Relaxed structures: Pm-3m TaIr3(111) on R-3c Al2O3(0001)

3 cells of TaIr3(111) on 4 of Al2O3(0001), with [11-2] along [1-210]; the film is strained by −0.2% and −0.2% in the plane and +0.3% along its normal. The learned potential PET-MAD placed the film on the substrate, for up to three pairs of terminations. DFT then relaxed up to 6 Å on each side of the interface, with the rest of the substrate held and the rest of the film rigid, and the same atoms of each slab alone.

The strained slab of Pm-3m TaIr3(111) alone (54 Ir and 18 Ta atoms), relaxed in r2SCAN+rVV10:
72
Lattice="9.4981 0 0 -4.7491 8.2256 0 0 0 25.6" pbc="T T F"
Ir 1.602 0.043 7.245
Ir 3.925 1.383 7.241
Ir 1.601 2.725 7.241
Ir 6.351 2.784 7.245
Ir -0.824 4.125 7.242
Ir -3.148 5.467 7.242
Ir 1.602 5.526 7.247
Ir 3.925 6.867 7.243
Ir 1.601 8.209 7.243
Ta -0.789 1.384 7.258
Ta 3.96 4.126 7.258
Ta -0.789 6.868 7.258
Ir -0.003 0.016 9.435
Ir 4.745 0.003 9.44
Ta 2.377 1.386 9.364
Ir 7.131 1.381 9.435
Ir -0.004 2.744 9.44
Ir 4.745 2.758 9.436
Ta -2.372 4.128 9.364
Ir 2.382 4.123 9.435
Ir -0.004 5.5 9.435
Ir 4.745 5.486 9.44
Ir -2.367 6.865 9.436
Ta 2.377 6.87 9.366
Ir 3.163 0.006 11.675
Ir 7.913 0.006 11.677
Ir 0.79 1.376 11.675
Ta 5.54 1.38 11.703
Ir -1.586 2.748 11.675
Ir 3.164 2.748 11.677
Ta 0.79 4.122 11.703
Ir 5.539 4.118 11.675
Ir -1.585 5.49 11.677
Ir 3.163 5.49 11.675
Ta -3.959 6.863 11.703
Ir 0.79 6.86 11.675
Ir 1.581 0.006 13.921
Ir 6.329 0.007 13.923
Ta -0.794 1.376 13.922
Ir 3.955 1.376 13.923
Ir 1.58 2.749 13.923
Ir 6.33 2.748 13.921
Ir -0.794 4.118 13.923
Ta 3.955 4.118 13.922
Ir -3.169 5.491 13.923
Ir 1.581 5.489 13.921
Ta -0.794 6.86 13.922
Ir 3.955 6.86 13.923
Ir -0.002 0.004 16.171
Ir 4.748 0.004 16.17
Ta 2.371 1.377 16.243
Ir 7.122 1.376 16.171
Ir -0.001 2.746 16.17
Ir 4.747 2.746 16.171
Ta -2.378 4.119 16.243
Ir 2.373 4.117 16.171
Ir -0.002 5.488 16.171
Ir 4.748 5.488 16.17
Ir -2.376 6.859 16.171
Ta 2.371 6.86 16.243
Ta 5.542 1.372 18.337
Ta 0.793 4.114 18.337
Ta -3.956 6.855 18.337
Ir 3.157 0.02 18.372
Ir 0.813 1.373 18.373
Ir 3.159 2.726 18.371
Ir -1.592 2.762 18.372
Ir 5.563 4.114 18.373
Ir -1.59 5.468 18.371
Ir 3.157 5.504 18.372
Ir 0.813 6.856 18.373
Ir 3.159 8.21 18.371
